Crystal record: Na4BiCl (I4/mmm)

Na4BiCl was modelled from Na4BiBr (I4/mmm; itself a randomly generated crystal) by replacing Br by Cl.

We optimised the atoms and lattice with plane-wave PBE in VASP, keeping the symmetry. For comparison we relaxed it with the machine-learned potential PET-MAD-S 1.6 and LDA (GPAW).

Computing times, on virtual CPUs of a shared server
Method | k-points | One run
PBE (VASP) | 5×5×5 | not given
LDA (GPAW) | 5×5×5 | 60 s on 2 CPUs
PET-MAD-S 1.6 | n/a | under 1 s on 1 CPU
One run is the wall time to compute the 6-atom cell from scratch, at fixed geometry with those k-points, plus any analysis of its bands, orbitals and charges, which differs between methods.

A machine-learned potential finds that this structure, once disturbed, distorts and gains at least 51 meV per atom.

{"space_group": "I4/mmm (No. 139)", "abc_angstrom": [6.933, 6.933, 8.064], "angles": [90, 90, 90], "sites": [["Na", "8f", 0.25, 0.25, 0.25], ["Cl", "2a", 0, 0, 0], ["Bi", "2b", 0, 0, 0.5]]}

At 0 K, PBE finds it unstable, with imaginary vibration at the zone centre (down to 92i cm⁻¹).

Method | Formation energy (eV/atom) | Volume per atom (Å³) | Bulk modulus (GPa) | Highest TO phonon at Γ (cm⁻¹)
PBE | −0.687 | 32.30 | 16 | 198
PET-MAD-S 1.6 | −0.812 | 31.06 | 17 | 213
LDA | −0.744 | 29.33 | n/a | n/a

It has no band gap in PBE.